Relaxed surfaces of SrNi4As2 (P42/mnm)

Miller indices refer to the conventional cell with roughly a = 7.5 Å, c = 3.8 Å. A slab's termination, or an adsorbate's site, needn't be the most stable one. Unless it was free, the lattice is the bulk crystal's, which may come from another functional.

A (211) slab (20 As, 40 Ni and 10 Sr atoms), relaxed in r2SCAN+rVV10:
70
Lattice="8.3166 0 0 -3.1987 9.9417 0 0 0 26.8164" pbc="T T F"
Sr 1.593 0.302 7.75
As -0.61 2.421 7.914
As 3.661 2.45 7.908
Sr 4.395 5.419 7.971
Ni 4.847 0.474 8.093
Ni 2.953 8.332 8.276
Ni 1.53 3.483 8.41
Ni -0.765 4.573 8.743
Ni 1.148 6.094 8.685
As 0.713 8.378 8.675
Ni -1.159 7.042 8.968
Ni 5.699 2.566 9.137
As 5.096 8.191 9.149
Ni 7.038 0.436 9.293
Ni 3.351 2.65 10.232
As 2.163 4.73 10.252
Ni 4.618 0.429 10.415
As 6.066 4.47 10.483
Ni -0.086 5.752 10.812
Sr 0.189 2.607 10.898
Sr 2.7 7.579 10.927
Ni -0.363 8.34 10.922
Ni 5.814 6.753 10.981
Ni -2.753 9.31 11.19
As 2.446 0.693 11.276
As 6.682 0.439 11.667
Ni 5.382 2.462 11.72
Ni 4.054 4.704 11.662
Ni 1.7 4.865 12.604
Ni 2.959 2.608 12.733
As 0.442 6.903 12.771
As 4.573 6.628 13.009
Ni -1.679 7.94 13.106
Ni 1.191 0.561 13.34
Sr -1.439 4.755 13.408
Sr 1.12 9.726 13.408
Ni 4.247 8.948 13.477
Ni 7.117 1.569 13.71
As 0.865 2.882 13.807
As 4.995 2.607 14.045
Ni 2.479 6.901 14.083
Ni 3.738 4.644 14.213
Ni 0.056 7.048 15.097
As -1.244 9.071 15.149
Ni 1.383 4.805 15.154
As 2.992 8.816 15.541
Ni 8.191 0.199 15.626
Ni -0.376 2.756 15.835
Ni 5.801 1.17 15.895
Sr 2.738 1.93 15.89
Sr 5.249 6.903 15.919
Ni 5.524 3.758 16.005
As -0.628 5.04 16.333
Ni 0.82 9.081 16.401
As 3.275 4.78 16.564
Ni 2.086 6.859 16.585
Ni -1.6 9.073 17.524
As 0.342 1.318 17.668
Ni -0.261 6.944 17.68
Ni 6.597 2.467 17.849
As 4.725 1.132 18.141
Ni 4.29 3.415 18.132
Ni 6.203 4.936 18.073
Ni 3.908 6.027 18.407
Ni 2.485 1.177 18.54
Ni 0.591 9.035 18.723
Sr 1.043 4.091 18.846
As -2.269 7.088 18.902
As 1.777 7.059 18.909
Sr 3.845 9.207 19.066

A (100) slab (8 As, 16 Ni and 4 Sr atoms), relaxed in r2SCAN+rVV10:
28
Lattice="3.6471 0 0 0 7.4743 0 0 0 29.9491" pbc="T T F"
As 0 4.877 7.653
Ni 1.824 4.348 8.782
Sr 1.824 0.07 8.868
Ni 0 2.858 9.063
Ni 0 5.229 10.078
Ni 1.824 3.023 10.713
As 0 1.583 11
As 1.824 5.585 11.436
Ni 0 6.96 12
Ni 1.824 1.16 12.532
Sr 0 3.773 13.058
Ni 1.824 6.381 13.754
Ni 0 0.646 14.285
As 1.824 2.099 14.779
As 0 5.836 15.171
Ni 1.824 4.383 15.664
Ni 0 2.643 16.195
Sr 1.824 0.036 16.891
Ni 0 4.897 17.417
Ni 1.824 3.223 17.949
As 0 1.848 18.513
As 1.824 5.32 18.949
Ni 0 6.76 19.236
Ni 1.824 1.492 19.871
Ni 1.824 6.595 20.886
Sr 0 3.807 21.081
Ni 0 0.611 21.167
As 1.824 1.139 22.296

A (210) slab (32 As, 64 Ni and 16 Sr atoms), relaxed in r2SCAN+rVV10:
112
Lattice="7.2941 0 0 0 16.713 0 0 0 28.7704" pbc="T T F"
Sr 0 14.665 7.545
Ni 0 8.126 8.199
Ni 3.647 8.125 8.194
As 1.821 9.409 8.484
As 5.473 9.409 8.484
As 0 0.782 8.703
Ni 1.832 12.313 8.714
Ni 5.462 12.313 8.714
As 3.647 0.714 8.839
Ni 0 10.734 8.899
Ni 3.647 10.704 8.932
Sr 1.824 3.232 9.044
Sr 5.47 3.232 9.044
Ni 1.825 6.787 9.233
Ni 5.469 6.787 9.233
As 1.889 14.288 9.852
As 5.406 14.288 9.852
Ni 1.799 16.628 9.872
Ni 5.495 16.628 9.872
As 0 5.528 9.961
As 3.647 5.526 9.968
Ni 0 12.824 10.238
Ni 3.647 12.778 10.279
Ni 1.821 10.87 10.615
Ni 5.473 10.87 10.615
Sr 3.647 8.348 11.005
Sr 0 8.354 11.008
Ni 0 15.378 11.045
Ni 0 1.264 11.075
Ni 3.647 1.28 11.107
Ni 3.647 15.417 11.052
Ni 1.822 5.72 11.619
Ni 5.472 5.72 11.619
Ni 0 3.949 11.867
Ni 3.647 3.946 11.872
As 1.818 2.447 12.042
As 5.476 2.447 12.042
As 0 11.126 12.069
As 3.647 11.106 12.082
Ni 1.818 16.683 12.418
Ni 5.477 16.683 12.418
Sr 1.824 13.398 12.721
Sr 5.47 13.398 12.721
Ni 1.822 10.025 13.129
Ni 5.472 10.025 13.129
As 1.824 7.564 13.256
As 5.47 7.564 13.256
Ni 0 6.023 13.408
Ni 3.647 6.024 13.407
As 0 15.612 13.496
As 3.647 15.617 13.499
Ni 1.823 4.24 13.708
Ni 5.471 4.24 13.708
Ni 0 8.698 14.307
Ni 3.647 8.706 14.308
Sr 0 1.669 14.38
Sr 3.647 1.674 14.391
Ni 0 11.35 14.462
Ni 3.647 11.358 14.463
Ni 1.824 15.815 15.063
Ni 5.47 15.815 15.063
As 0 4.439 15.272
As 3.647 4.444 15.274
Ni 0 14.032 15.363
Ni 3.647 14.033 15.362
As 1.823 12.492 15.515
As 5.472 12.492 15.515
Ni 1.825 10.031 15.641
Ni 5.469 10.031 15.641
Sr 1.823 6.657 16.049
Sr 5.471 6.657 16.049
Ni 1.83 3.373 16.352
Ni 5.465 3.373 16.352
As 1.829 0.896 16.728
As 5.465 0.896 16.728
As 0 8.95 16.688
As 3.647 8.93 16.701
Ni 0 16.109 16.899
Ni 3.647 16.107 16.903
Ni 1.825 14.336 17.152
Ni 5.469 14.336 17.152
Ni 0 2.063 17.663
Ni 3.647 2.079 17.695
Ni 0 4.639 17.718
Ni 3.647 4.677 17.726
Sr 0 11.708 17.765
Sr 3.647 11.702 17.763
Ni 1.826 9.186 18.155
Ni 5.468 9.186 18.155
Ni 3.647 7.231 18.533
Ni 0 7.277 18.491
As 0 14.53 18.802
As 3.647 14.528 18.81
Ni 1.848 3.428 18.898
Ni 5.446 3.428 18.898
As 1.758 5.767 18.919
As 5.536 5.767 18.919
Ni 1.822 13.268 19.537
Ni 5.472 13.268 19.537
Sr 1.823 0.111 19.726
Sr 5.472 0.111 19.726
Ni 0 9.352 19.838
As 0 2.628 19.931
Ni 3.647 9.322 19.872
As 3.647 2.56 20.068
Ni 1.815 7.743 20.056
Ni 5.479 7.743 20.056
As 1.826 10.646 20.286
As 5.468 10.646 20.286
Ni 0 11.93 20.577
Ni 3.647 11.93 20.571
Sr 3.647 5.391 21.225

A (221) slab (20 As, 40 Ni and 10 Sr atoms), relaxed in r2SCAN+rVV10 with the first 23 atoms held:
70
Lattice="10.4436 0 0 5.0944 9.1168 0 0 0 25.8706" pbc="T T F"
Ni 5.809 0.773 10.977
Ni 3.509 4.694 10.977
Ni 7.457 2.747 11.209
Ni 6.036 5.169 11.209
As 5.143 3.017 11.751
Sr 9.17 5.38 11.98
As 13.198 7.744 12.209
Ni 12.305 5.591 12.75
Ni 10.883 8.014 12.75
Sr 0.127 0.075 13.05
Ni 7.437 0.871 12.982
As 9.091 2.598 13.05
Ni 4.388 6.067 12.982
As 6.702 6.669 13.05
Ni 11.405 3.199 13.117
Ni 8.356 8.395 13.117
Ni 4.91 1.253 13.349
Ni 3.488 3.675 13.349
As 2.595 1.523 13.891
Sr 6.623 3.886 14.12
As 10.65 6.249 14.348
Ni 9.757 4.097 14.89
Ni 8.336 6.519 14.89
Sr 14.54 8.531 7.47
As 2.62 1.537 7.801
Sr 5.295 3.107 8.239
Ni 10.955 1.891 8.73
Ni 6.995 8.641 8.73
As 6.793 0.62 8.77
As 3.855 5.628 8.77
Ni 4.324 0.131 8.886
Ni 2.224 3.711 8.886
Ni 8.454 2.278 9.041
Ni 6.113 6.269 9.041
Ni 10.049 4.099 9.283
As 7.773 4.561 9.346
Ni 8.48 6.773 9.283
Sr 11.628 6.823 9.458
As 0.142 0.083 10.104
Ni 8.315 0.372 10.626
Ni 4.38 7.077 10.626
Sr 2.697 1.583 10.905
Ni 10.036 2.314 10.97
As 11.671 4.147 10.957
Ni 6.916 7.632 10.97
As 9.313 8.165 10.957
Ni 12.209 4.6 15.042
Ni 9.971 8.414 15.042
Ni 8.87 1.613 15.136
Ni 5.735 6.956 15.136
As 6.439 1.093 15.157
As 4.095 5.088 15.157
Sr 13.13 7.704 15.18
Ni 11.4 2.179 15.469
Ni 7.463 8.889 15.469
As 0.211 0.124 16.247
As 8.014 4.702 16.743
Sr 4.034 2.367 16.784
Ni 7.237 2.496 16.805
Ni 5.709 5.1 16.805
Ni 9.612 3.001 17.034
Ni 7.309 6.927 17.034
As 11.811 3.75 17.191
Ni 13.424 5.549 17.162
As 9.035 8.481 17.191
Ni 11.392 9.012 17.162
Ni 8.711 0.584 17.347
Ni 4.759 7.32 17.347
Sr 10.386 6.094 18.287
As 13.081 7.675 18.264

A (201) slab (16 As, 32 Ni and 8 Sr atoms), relaxed in r2SCAN+rVV10:
56
Lattice="7.4743 0 0 0 10.4436 0 0 0 25.5574" pbc="T T F"
Sr 3.833 7.865 7.844
Ni 4.248 0.505 8.132
As 5.313 5.176 8.156
Ni 4.792 2.927 8.282
As 1.968 10.37 8.268
Sr 0.377 3.642 8.517
Ni 3.218 4.607 8.947
Ni 2.665 2.079 8.981
Ni 6.808 6.76 9.17
As 6.018 1.269 9.324
Ni 6.344 9.41 9.268
As 1.685 6.309 9.476
Ni 1.191 8.601 9.847
Ni 0.652 0.638 10.06
Ni 4.903 5.494 10.506
Ni 4.261 3.002 10.591
As 5.32 7.838 10.608
Sr 3.744 10.38 10.841
As 1.874 2.394 11.082
Ni 2.484 4.68 11.241
Ni 3.1 7.167 11.267
Ni 6.333 1.535 11.67
Ni 6.868 9.463 11.694
As 5.857 3.851 11.974
Sr 0.003 6.336 12.012
As 1.672 8.833 12.215
Ni 1.119 0.704 12.638
Ni 0.53 3.298 12.689
Ni 4.267 5.49 12.869
Ni 4.857 8.083 12.919
As 5.409 10.399 13.342
Sr 3.74 2.452 13.546
As 2.12 4.937 13.583
Ni 2.596 7.253 13.888
Ni 3.131 9.768 13.863
Ni 6.837 1.621 14.29
Ni 6.221 4.107 14.316
As 5.612 6.394 14.476
Sr 0.007 8.851 14.716
As 1.583 0.95 14.949
Ni 0.523 5.785 14.966
Ni 1.166 3.294 15.052
Ni 4.389 8.15 15.497
Ni 4.928 0.187 15.71
As 5.422 2.478 16.082
As 2.281 7.519 16.233
Ni 2.607 9.821 16.289
Ni 3.07 2.027 16.388
Ni 6.955 4.181 16.61
Ni 6.402 6.709 16.577
Sr 4.114 5.146 17.04
Ni 1.055 5.861 17.275
As 5.705 8.862 17.289
As 1.576 3.612 17.402
Ni 0.511 8.282 17.425
Sr 0.096 0.922 17.713

A (301) slab (24 As, 48 Ni and 12 Sr atoms), relaxed in r2SCAN+rVV10:
84
Lattice="7.4743 0 0 0 13.2505 0 0 0 27.7434" pbc="T T F"
Sr 3.866 11.027 7.454
As 6.002 2.018 8.159
As 5.358 8.546 8.22
Ni 4.809 6.378 8.648
Sr 0.483 7.037 8.591
Ni 6.388 13.022 8.558
Ni 4.458 3.778 8.89
Ni 6.771 10.331 8.869
Ni 0.562 1.551 9.058
Ni 3.223 8.187 9.08
As 1.964 3.429 9.182
As 1.638 9.925 9.218
Ni 1.034 12.205 9.407
Sr 3.579 0.899 9.51
Ni 2.762 5.566 9.513
As 5.979 5.077 10.073
As 5.294 11.696 10.073
Ni 6.322 2.734 10.422
Ni 4.882 9.369 10.451
Ni 0.64 4.506 10.845
Ni 3.068 11.111 10.809
Ni 6.874 0.259 10.874
Ni 4.301 6.899 10.925
Ni 1.179 2.076 11.32
Ni 2.51 8.688 11.324
As 1.874 6.423 11.464
As 1.701 12.97 11.494
Sr 7.465 10.478 11.739
Sr 3.722 3.934 11.761
As 5.306 1.43 12.166
As 5.868 8.038 12.177
Ni 6.34 5.711 12.304
Ni 4.832 12.34 12.28
Ni 6.867 3.226 12.803
Ni 4.293 9.841 12.792
Ni 3.103 0.958 12.914
Ni 0.567 7.595 12.983
Ni 2.553 11.693 13.338
Ni 1.13 5.075 13.353
As 1.673 2.757 13.541
As 2.029 9.388 13.571
Sr 7.437 0.305 13.88
Sr 3.699 6.922 13.864
As 5.41 4.47 14.202
As 5.766 11.09 14.172
Ni 4.867 2.153 14.391
Ni 6.291 8.785 14.405
Ni 6.84 6.27 14.83
Ni 4.304 12.882 14.761
Ni 3.129 4.002 14.94
Ni 0.556 10.637 14.951
Ni 2.603 1.517 15.439
Ni 1.094 8.138 15.464
As 1.569 5.797 15.577
As 2.131 12.439 15.567
Sr 7.459 3.294 15.982
Sr 3.728 9.999 16.005
As 5.439 7.508 16.249
As 5.611 0.804 16.279
Ni 4.916 5.151 16.424
Ni 6.247 11.79 16.419
Ni 0.564 0.329 16.818
Ni 4.378 2.721 16.899
Ni 3.137 6.969 16.869
Ni 6.805 9.367 16.934
Ni 2.585 4.494 17.321
Ni 1.145 11.108 17.292
As 2.242 2.15 17.671
As 1.557 8.782 17.67
Ni 6.499 1.661 18.23
Sr 7.316 6.328 18.234
Ni 4.771 8.273 18.337
As 5.375 10.553 18.525
As 5.701 3.799 18.561
Ni 4.299 5.676 18.685
Ni 6.96 12.291 18.663
Ni 0.721 3.45 18.853
Ni 3.034 10.147 18.875
Ni 1.072 0.849 19.096
Sr 4.22 0.19 19.152
Ni 2.651 7.456 19.185
As 1.62 11.932 19.524
As 2.265 5.209 19.584
Sr 0.129 9.451 20.289

A (301) slab (24 As, 48 Ni and 12 Sr atoms), relaxed in r2SCAN+rVV10 with the first 32 atoms held:
84
Lattice="7.4743 0 0 0 13.2505 0 0 0 27.394" pbc="T T F"
As 2.068 3.35 11.465
As 1.669 9.976 11.465
Sr 3.737 0.903 11.814
Sr 0 7.529 11.814
As 5.805 5.082 12.164
As 5.406 11.707 12.164
Ni 6.337 2.756 12.336
Ni 4.874 9.381 12.336
Ni 6.86 0.262 12.753
Ni 4.351 6.887 12.753
Ni 0.614 4.556 12.933
Ni 3.123 11.181 12.933
Ni 1.137 2.063 13.35
Ni 2.6 8.688 13.35
As 2.068 6.362 13.522
As 1.669 12.987 13.522
Sr 3.737 3.915 13.872
Sr 0 10.54 13.872
As 5.406 1.468 14.221
As 5.805 8.093 14.221
Ni 6.337 5.767 14.393
Ni 4.874 12.392 14.393
Ni 6.86 3.274 14.811
Ni 4.351 9.899 14.811
Ni 3.123 0.942 14.99
Ni 0.614 7.568 14.99
Ni 1.137 5.074 15.407
Ni 2.6 11.699 15.407
As 1.669 2.748 15.58
As 2.068 9.373 15.58
Sr 0 0.301 15.929
Sr 3.737 6.926 15.929
Sr 7.307 1.479 7.441
Sr 3.904 8.104 7.441
As 5.26 5.541 8.038
As 5.951 12.166 8.038
Ni 4.835 3.331 8.537
Ni 6.377 9.956 8.537
Ni 4.446 0.797 8.846
Ni 6.765 7.422 8.846
Ni 3.178 5.118 9.029
Ni 0.559 11.743 9.029
As 2.028 0.373 9.226
As 1.709 6.998 9.226
Ni 2.695 2.6 9.372
Ni 1.043 9.225 9.372
Sr 0.11 4.514 9.579
Sr 3.627 11.139 9.579
As 5.928 2.039 10.125
As 5.283 8.664 10.125
Ni 4.861 6.338 10.342
Ni 6.35 12.964 10.342
Ni 0.655 1.518 10.846
Ni 4.346 3.851 10.842
Ni 3.083 8.144 10.846
Ni 6.866 10.476 10.842
Ni 2.572 5.681 11.311
Ni 1.165 12.306 11.311
As 5.562 4.422 16.313
As 5.65 11.047 16.313
Ni 4.979 2.12 16.458
Ni 6.232 8.745 16.458
Ni 3.178 3.944 16.834
Ni 0.559 10.569 16.834
Ni 6.832 6.318 16.912
Ni 4.38 12.943 16.912
Ni 2.581 1.438 17.308
Ni 1.156 8.063 17.308
As 1.522 5.73 17.664
As 2.215 12.355 17.664
Ni 4.701 5.317 18.245
Ni 6.51 11.942 18.245
As 5.772 0.878 18.498
As 5.439 7.503 18.498
Ni 4.261 2.647 18.667
Ni 6.95 9.272 18.667
Ni 0.685 0.525 18.798
Ni 3.052 7.15 18.798
Sr 7.01 3.743 19.142
Ni 2.662 4.428 19.11
Sr 4.201 10.369 19.142
Ni 1.075 11.053 19.11
As 2.179 2.225 19.493
As 1.559 8.85 19.493

A (110) slab (8 As, 16 Ni and 4 Sr atoms), relaxed in r2SCAN+rVV10 with the first 12 atoms held:
28
Lattice="3.6471 0 0 0 10.5703 0 0 0 24.5659" pbc="T T F"
Ni 1.824 3.012 10.177
Ni 1.824 7.558 10.177
Sr 1.824 0 11.581
As 0 2.36 11.581
Sr 0 5.285 11.581
As 0 8.21 11.581
Ni 1.824 3.012 12.985
Ni 1.824 7.558 12.985
Ni 0 1.404 13.854
As 1.824 5.285 13.941
Ni 0 9.166 13.854
As 1.824 0 14.506
Ni 1.824 2.279 7.989
Ni 1.824 8.291 7.989
As 1.824 0 8.433
Ni 0 3.866 8.717
Ni 0 6.705 8.717
As 1.824 5.285 8.792
Ni 0 1.343 9.32
Ni 0 9.227 9.32
Ni 0 3.901 14.556
Ni 0 6.669 14.556
Ni 1.824 2.275 15.383
Ni 1.824 8.296 15.383
As 0 2.901 16.687
As 0 7.669 16.687
Sr 0 0 16.945
Sr 1.824 5.285 17.036

A (111) slab (32 As, 64 Ni and 16 Sr atoms), relaxed in r2SCAN+rVV10:
112
Lattice="8.3166 0 0 -3.1987 16.3228 0 0 0 27.4069" pbc="T T F"
Sr 7.443 0.741 7.445
Ni 4.47 1.442 8.368
Ni 6.176 3.509 8.38
Ni 2.788 9.532 8.368
Ni 4.6 11.75 8.36
Sr 1.592 5.574 8.483
Sr 0.017 13.638 8.592
Ni 2.094 2.253 8.811
Ni 4.943 5.67 8.811
Ni 0.508 10.359 8.809
Ni 3.331 13.831 8.813
As 3.953 3.598 8.868
As 2.384 11.718 8.877
As -0.01 3.134 9.189
As -0.701 7.409 9.221
As 3.71 7.584 9.171
As -1.622 11.2 9.154
As -2.22 15.532 9.232
As 2.061 15.743 9.174
Ni 3.079 0.291 9.999
Ni 7.041 5.113 10.005
Ni 1.455 8.414 10.011
Ni 5.44 13.25 10.008
Ni 0.715 1.2 10.508
Ni 5.678 7.227 10.515
Ni -0.888 9.352 10.507
Ni 4.086 15.397 10.5
Sr 5.92 1.974 10.734
Sr 4.345 10.113 10.68
Ni 2.868 2.7 11.027
Ni 4.613 4.821 11.013
Ni 1.282 10.877 11.004
Ni 3.016 12.98 11.022
Ni -1.139 11.707 11.442
Ni 0.454 3.549 11.48
Ni 3.316 7.026 11.454
Ni 1.731 15.195 11.469
As 2.452 4.83 11.938
As 0.847 12.99 11.932
Sr 0.162 6.715 12.133
Sr -1.442 14.874 12.123
As 2.071 8.921 12.243
As 5.086 12.574 12.244
As 3.66 0.751 12.259
As 6.678 4.427 12.259
As 7.782 0.442 12.412
As 6.18 8.603 12.418
Ni 1.52 1.669 12.896
Ni 5.362 6.343 12.894
Ni -0.072 9.841 12.877
Ni 3.773 14.508 12.881
Ni 5.682 0.363 13.546
Ni 4.08 8.522 13.544
Ni 5.853 10.679 13.539
Ni 7.458 2.517 13.552
Sr 4.316 3.293 13.712
Sr 2.721 11.451 13.695
Ni 1.184 4.064 13.868
Ni 2.957 6.221 13.863
Ni -0.421 12.226 13.855
Ni 1.355 14.38 13.861
Ni 3.264 0.235 14.526
Ni 7.109 4.902 14.53
Ni 1.675 8.4 14.513
Ni 5.517 13.074 14.511
As 0.857 6.14 14.989
As -0.745 14.301 14.995
As 0.36 10.316 15.148
As 3.377 13.992 15.148
As 1.952 2.169 15.163
As 4.967 5.823 15.164
Sr -1.442 8.028 15.274
Sr -3.036 16.192 15.284
As 6.19 1.753 15.475
As 4.585 9.913 15.469
Ni -1.734 11.194 15.927
Ni 2.107 15.871 15.938
Ni -0.141 3.036 15.965
Ni 3.721 7.717 15.953
Ni 4.021 1.763 16.385
Ni 5.755 3.866 16.403
Ni 2.424 9.922 16.394
Ni 4.17 12.043 16.38
Sr 2.692 4.63 16.727
Sr 1.117 12.769 16.673
Ni -0.391 5.391 16.9
Ni 1.36 7.516 16.892
Ni -1.994 13.543 16.899
Ni -0.248 15.669 16.907
Ni 1.597 1.493 17.399
Ni 5.582 6.329 17.396
Ni -0.004 9.63 17.402
Ni 3.959 14.452 17.408
As 3.327 7.159 18.236
As -0.579 7.334 18.186
As -1.269 11.61 18.218
As 1.777 15.323 18.233
As -2.258 15.533 18.175
As 0.343 3.543 18.253
As 4.653 3.025 18.53
As 3.084 11.145 18.539
Ni 3.706 0.912 18.594
Ni 6.53 4.384 18.598
Ni 2.095 9.073 18.596
Ni 4.943 12.49 18.596
Sr 7.021 1.105 18.815
Sr 5.446 9.169 18.924
Ni 2.437 2.993 19.047
Ni 4.249 5.211 19.039
Ni 0.861 11.234 19.027
Ni 2.567 13.301 19.039
Sr -0.406 14.002 19.962

A (111) slab (16 As, 32 Ni and 8 Sr atoms), relaxed in r2SCAN+rVV10 with the first 21 atoms held:
56
Lattice="8.3166 0 0 1.5993 8.1614 0 0 0 27.197" pbc="T T F"
Ni 4.896 1.086 11.499
Ni 2.007 4.596 11.499
As 4.059 3.341 12.042
Sr 1.759 1.448 12.203
As 8.217 3.706 12.203
As 5.218 7.351 12.203
As 9.376 7.717 12.363
Ni 6.939 1.81 12.906
Ni 3.111 6.462 12.906
Ni 9.054 5.633 13.494
Ni 7.269 7.802 13.494
Sr 5.918 4.871 13.703
Ni 4.566 1.939 13.913
Ni 2.781 4.108 13.913
Ni 8.724 3.279 14.501
Ni 4.896 7.931 14.501
As 2.459 2.024 15.044
Sr 0.16 0.132 15.204
As 6.618 2.39 15.204
As 3.618 6.035 15.204
As 7.776 6.4 15.365
Sr 9.045 7.445 7.459
Ni 7.774 4.651 8.344
Ni 6.059 6.734 8.344
Sr 3.22 2.65 8.592
Ni 6.521 2.482 8.785
As 5.555 4.572 8.822
Ni 3.69 5.922 8.785
As 5.258 0.577 9.19
As 1.577 5.049 9.19
As 0.974 0.801 9.269
Ni 8.629 3.061 9.976
Ni 4.664 7.879 9.976
Ni 7.266 0.935 10.501
Ni 2.315 6.95 10.501
Sr 7.497 6.17 10.712
Ni 6.166 3.306 11.004
Ni 4.43 5.415 11.004
Ni 5.351 0.459 15.926
Ni 1.479 5.162 15.926
Ni 7.391 4.332 16.398
Ni 5.672 6.42 16.398
Sr 4.309 3.546 16.738
Ni 2.983 0.649 16.901
Ni 1.211 2.802 16.901
Ni 7.206 1.828 17.416
Ni 3.18 6.72 17.416
As 1.014 0.834 18.149
As 4.964 1.003 18.225
As 1.939 4.679 18.225
As 6.283 5.171 18.515
Ni 8.141 3.819 18.603
Ni 5.313 7.254 18.603
Sr 8.663 7.13 18.928
Ni 5.863 2.979 19.027
Ni 4.051 5.181 19.027
